Relaxed structures from a DFT study of a neutral Sb atom on P's site in H-covered InP(001)-2×2

They can include metastable forms and reference structures, such as a clean host or a free molecule. Learned potentials proposed many of the starting structures, and made any amorphous part.

A slab (H16In56P63Sb), relaxed in r2SCAN+rVV10 with the first 28 atoms held:
136
Lattice="11.7716 0 0 0 11.7716 0 0 0 35" pbc="T T F"
H 0.703 0.703 6
H 6.588 0.703 6
H 2.24 2.24 6
H 8.126 2.24 6
H 5.183 5.183 6
H 11.069 5.183 6
H 0.703 6.588 6
H 6.588 6.588 6
H 2.24 8.126 6
H 8.126 8.126 6
H 5.183 11.069 6
H 11.069 11.069 6
P 1.472 1.472 6.929
P 7.357 1.472 6.929
P 4.414 4.414 6.929
P 10.3 4.414 6.929
P 1.472 7.357 6.929
P 7.357 7.357 6.929
P 4.414 10.3 6.929
P 10.3 10.3 6.929
In 2.943 0 8.4
In 8.829 0 8.4
In 0 2.943 8.4
In 5.886 2.943 8.4
In 2.943 5.886 8.4
In 8.829 5.886 8.4
In 0 8.829 8.4
In 5.886 8.829 8.4
P 4.415 1.502 9.872
P 10.282 1.515 9.871
P 1.506 4.411 9.873
P 7.401 4.396 9.871
P 4.401 7.398 9.873
P 10.297 7.392 9.873
P 1.512 10.286 9.873
P 7.388 10.301 9.872
In 0.021 0.028 11.294
In 5.916 0.03 11.333
In 0.035 5.92 11.327
In 5.914 5.906 11.294
In 3.02 3.013 11.363
In 8.897 3.012 11.4
In 3.007 8.893 11.394
In 8.899 8.906 11.363
P 1.508 1.508 12.749
P 7.394 7.394 12.749
P 7.395 1.509 12.823
P 4.477 4.474 12.833
P 1.509 7.394 12.824
P 10.36 10.363 12.833
P 10.365 4.48 12.863
P 4.471 10.357 12.863
In 8.875 0.048 14.305
In 2.938 0.064 14.273
In 0.097 2.971 14.273
In 5.933 2.988 14.305
In 2.994 5.929 14.304
In 8.859 5.984 14.273
In 5.948 8.822 14.272
In 0.042 8.879 14.304
P 4.394 1.541 15.743
P 10.408 1.501 15.744
P 7.387 4.522 15.74
P 7.427 10.28 15.739
P 1.543 4.439 15.779
P 4.477 7.384 15.783
P 10.325 7.429 15.782
P 1.498 10.363 15.779
In 8.993 3.11 17.096
In 5.816 11.699 17.086
In 0.065 5.947 17.202
In 2.973 8.861 17.211
In 0.048 0.044 17.312
In 2.989 2.993 17.318
In 5.932 5.931 17.312
In 8.876 8.878 17.318
Sb 7.402 1.516 18.65
P 10.385 4.499 18.682
P 1.517 7.403 18.677
P 4.428 10.314 18.681
P 1.517 1.517 18.807
P 4.43 4.495 18.816
P 7.403 7.403 18.807
P 10.381 10.316 18.816
In 3.039 0.012 20.222
In 11.77 3.026 20.222
In 8.922 5.895 20.222
In 2.934 6 20.233
In 0.103 8.808 20.233
In 5.886 8.914 20.221
In 8.934 0.002 20.336
In 5.875 3.035 20.336
P 7.484 4.422 21.729
P 1.436 4.538 21.693
P 10.423 7.322 21.719
P 4.386 7.487 21.718
P 1.602 10.27 21.693
P 7.325 10.386 21.73
P 4.498 1.439 21.756
P 10.31 1.598 21.756
In 0.085 0.034 23.006
In 2.952 3.002 23.007
In 5.94 5.952 23.006
In 8.869 8.856 23.007
In 5.945 0.033 23.378
In 8.864 3.004 23.378
In 0.056 5.916 23.372
In 2.982 8.893 23.372
P 1.518 1.518 24.418
P 4.458 4.465 24.379
P 7.404 7.404 24.42
P 10.351 10.344 24.379
P 7.404 1.518 24.934
P 10.348 4.461 24.945
P 1.518 7.404 24.928
P 4.461 10.347 24.945
In 2.928 0.306 26.138
In 0.109 2.731 26.138
In 5.672 3.065 26.112
In 3.246 5.863 26.116
In 8.807 6.183 26.14
In 6.002 8.625 26.14
In 11.562 8.946 26.115
In 9.137 11.744 26.113
P 2.271 3.712 27.292
P 6.647 5.21 27.295
P 8.162 9.598 27.295
P 0.766 11.097 27.292
P 10.971 0.879 27.66
P 3.838 2.158 27.659
P 5.085 6.77 27.656
P 9.723 8.038 27.656
H 1.947 4.054 28.626
H 6.963 4.864 28.631
H 7.845 9.944 28.631
H 1.09 10.754 28.627

A slab (H16In56P63Sb), relaxed in r2SCAN+rVV10 with the first 28 atoms held:
136
Lattice="11.7716 0 0 0 11.7716 0 0 0 35" pbc="T T F"
H 0.703 0.703 6
H 6.588 0.703 6
H 2.24 2.24 6
H 8.126 2.24 6
H 5.183 5.183 6
H 11.069 5.183 6
H 0.703 6.588 6
H 6.588 6.588 6
H 2.24 8.126 6
H 8.126 8.126 6
H 5.183 11.069 6
H 11.069 11.069 6
P 1.472 1.472 6.929
P 7.357 1.472 6.929
P 4.414 4.414 6.929
P 10.3 4.414 6.929
P 1.472 7.357 6.929
P 7.357 7.357 6.929
P 4.414 10.3 6.929
P 10.3 10.3 6.929
In 2.943 0 8.4
In 8.829 0 8.4
In 0 2.943 8.4
In 5.886 2.943 8.4
In 2.943 5.886 8.4
In 8.829 5.886 8.4
In 0 8.829 8.4
In 5.886 8.829 8.4
P 4.409 1.503 9.877
P 10.288 1.513 9.878
P 1.505 4.408 9.856
P 7.398 4.403 9.879
P 4.404 7.397 9.878
P 10.298 7.392 9.877
P 1.512 10.289 9.88
P 7.392 10.294 9.856
In 0.031 0.033 11.313
In 5.913 0.007 11.312
In 0.057 5.922 11.313
In 5.92 5.916 11.313
In 2.986 3.004 11.36
In 8.893 3.011 11.4
In 3.011 8.893 11.4
In 8.902 8.919 11.359
P 1.506 1.506 12.8
P 7.398 1.468 12.792
P 4.438 4.476 12.81
P 10.399 4.473 12.838
P 1.513 7.395 12.83
P 7.392 7.434 12.764
P 10.364 10.363 12.843
P 4.474 10.357 12.872
In 5.825 2.879 14.209
In 8.964 6.061 14.209
In 2.953 0.047 14.313
In 8.877 0.041 14.32
In 0.069 2.97 14.32
In 2.991 5.931 14.322
In 0.065 8.893 14.314
In 5.951 8.857 14.321
P 4.405 1.504 15.803
P 10.402 1.463 15.797
P 1.54 4.439 15.797
Sb 7.385 4.479 15.803
P 4.446 7.42 15.803
P 10.361 7.46 15.804
P 7.425 10.325 15.797
P 1.503 10.362 15.801
In 5.933 0.039 17.224
In 0.049 5.927 17.225
In 2.976 8.896 17.244
In 0.064 0.024 17.336
In 8.989 2.882 17.344
In 2.989 2.996 17.33
In 8.875 8.883 17.33
In 5.822 6.038 17.446
P 7.403 1.475 18.727
P 10.391 4.463 18.734
P 1.515 7.401 18.694
P 4.465 10.351 18.701
P 1.521 1.518 18.828
P 10.347 10.345 18.834
P 4.419 4.461 18.874
P 7.405 7.446 18.867
In 3.043 0.012 20.239
In 5.977 2.939 20.238
In 8.924 5.892 20.238
In 0.085 8.82 20.239
In 8.835 0.071 20.27
In 0.026 3.028 20.27
In 2.918 5.988 20.271
In 5.881 8.945 20.271
P 4.541 1.443 21.729
P 10.274 1.591 21.729
P 7.482 4.384 21.699
P 1.442 4.537 21.745
P 10.423 7.325 21.729
P 4.381 7.485 21.731
P 1.596 10.269 21.696
P 7.329 10.424 21.745
In 0.059 0.034 22.985
In 2.994 2.995 23
In 5.941 5.924 22.981
In 8.871 8.872 23
In 5.942 0.045 23.393
In 8.864 3.002 23.374
In 0.048 5.923 23.393
In 2.974 8.893 23.378
P 1.521 1.513 24.385
P 4.472 4.462 24.391
P 7.403 7.394 24.39
P 10.353 10.344 24.386
P 7.407 1.526 24.945
P 10.339 4.459 24.946
P 1.517 7.408 24.941
P 4.458 10.348 24.942
In 2.917 0.304 26.125
In 0.118 2.729 26.115
In 5.679 3.065 26.129
In 3.249 5.864 26.116
In 8.8 6.187 26.129
In 6.002 8.616 26.116
In 11.562 8.948 26.125
In 9.136 11.748 26.115
P 2.269 3.711 27.282
P 6.647 5.218 27.3
P 8.155 9.596 27.282
P 0.765 11.101 27.292
P 10.976 0.889 27.65
P 3.829 2.152 27.652
P 5.086 6.779 27.653
P 9.714 8.037 27.652
H 1.933 4.047 28.615
H 6.977 4.889 28.637
H 7.818 9.932 28.615
H 1.096 10.769 28.628

A slab (H16In56P63Sb), relaxed in r2SCAN+rVV10 with the first 28 atoms held:
136
Lattice="11.7716 0 0 0 11.7716 0 0 0 35" pbc="T T F"
H 0.703 0.703 6
H 6.588 0.703 6
H 2.24 2.24 6
H 8.126 2.24 6
H 5.183 5.183 6
H 11.069 5.183 6
H 0.703 6.588 6
H 6.588 6.588 6
H 2.24 8.126 6
H 8.126 8.126 6
H 5.183 11.069 6
H 11.069 11.069 6
P 1.472 1.472 6.929
P 7.357 1.472 6.929
P 4.414 4.414 6.929
P 10.3 4.414 6.929
P 1.472 7.357 6.929
P 7.357 7.357 6.929
P 4.414 10.3 6.929
P 10.3 10.3 6.929
In 2.943 0 8.4
In 8.829 0 8.4
In 0 2.943 8.4
In 5.886 2.943 8.4
In 2.943 5.886 8.4
In 8.829 5.886 8.4
In 0 8.829 8.4
In 5.886 8.829 8.4
P 4.409 1.505 9.857
P 10.289 1.512 9.88
P 1.503 4.409 9.876
P 7.397 4.403 9.878
P 4.403 7.398 9.879
P 10.294 7.392 9.856
P 1.513 10.288 9.878
P 7.392 10.298 9.877
In 0.034 0.031 11.313
In 5.922 0.056 11.313
In 0.007 5.913 11.312
In 5.916 5.92 11.313
In 3.004 2.986 11.36
In 8.893 3.011 11.4
In 3.011 8.893 11.4
In 8.919 8.902 11.359
P 1.506 1.506 12.8
P 7.395 1.513 12.83
P 4.476 4.438 12.81
P 1.468 7.398 12.792
P 7.434 7.392 12.764
P 4.473 10.399 12.838
P 10.363 10.364 12.843
P 10.357 4.474 12.872
In 2.881 5.827 14.209
In 6.059 8.962 14.209
In 2.972 0.071 14.32
In 8.894 0.066 14.314
In 0.046 2.952 14.313
In 5.929 2.99 14.322
In 8.858 5.953 14.321
In 0.04 8.876 14.32
P 4.44 1.54 15.8
P 10.362 1.503 15.805
P 1.504 4.405 15.8
P 7.42 4.446 15.8
Sb 4.479 7.385 15.808
P 10.325 7.425 15.8
P 1.463 10.402 15.794
P 7.46 10.361 15.8
In 5.93 0.047 17.224
In 8.893 2.978 17.244
In 0.042 5.93 17.224
In 0.027 0.062 17.336
In 2.994 2.991 17.33
In 8.88 8.878 17.33
In 2.879 8.993 17.345
In 6.041 5.819 17.446
P 7.401 1.515 18.694
P 10.351 4.465 18.701
P 1.475 7.403 18.727
P 4.463 10.392 18.734
P 1.519 1.521 18.828
P 10.345 10.347 18.834
P 4.461 4.418 18.874
P 7.447 7.405 18.867
In 8.832 0.096 20.238
In 0.001 3.032 20.239
In 2.95 5.988 20.237
In 5.881 8.913 20.238
In 3.039 0.038 20.271
In 5.976 2.906 20.271
In 8.957 5.892 20.272
In 0.059 8.823 20.27
P 10.27 1.595 21.721
P 7.486 4.38 21.705
P 1.442 4.542 21.703
P 4.385 7.481 21.723
P 1.593 10.273 21.703
P 7.324 10.424 21.703
P 4.537 1.443 21.771
P 10.423 7.329 21.771
In 0.053 0.041 22.984
In 2.977 3.012 23
In 5.943 5.922 22.98
In 8.854 8.89 23
In 5.95 0.021 23.393
In 8.867 3 23.377
In 0.072 5.915 23.392
In 2.976 8.89 23.374
P 1.513 1.521 24.385
P 4.463 4.472 24.39
P 7.394 7.403 24.389
P 10.345 10.353 24.386
P 7.409 1.517 24.941
P 10.349 4.457 24.941
P 1.527 7.406 24.944
P 4.459 10.339 24.945
In 2.917 0.306 26.114
In 0.116 2.729 26.124
In 5.676 3.061 26.115
In 3.254 5.867 26.129
In 8.804 6.19 26.114
In 5.999 8.611 26.129
In 11.561 8.948 26.114
In 9.136 11.749 26.125
P 2.272 3.709 27.285
P 6.656 5.209 27.288
P 8.157 9.593 27.285
P 0.768 11.098 27.285
P 3.833 2.148 27.644
P 9.718 8.033 27.644
P 10.981 0.885 27.657
P 5.098 6.768 27.666
H 1.941 4.039 28.621
H 6.995 4.87 28.62
H 7.826 9.925 28.621
H 1.105 10.76 28.617
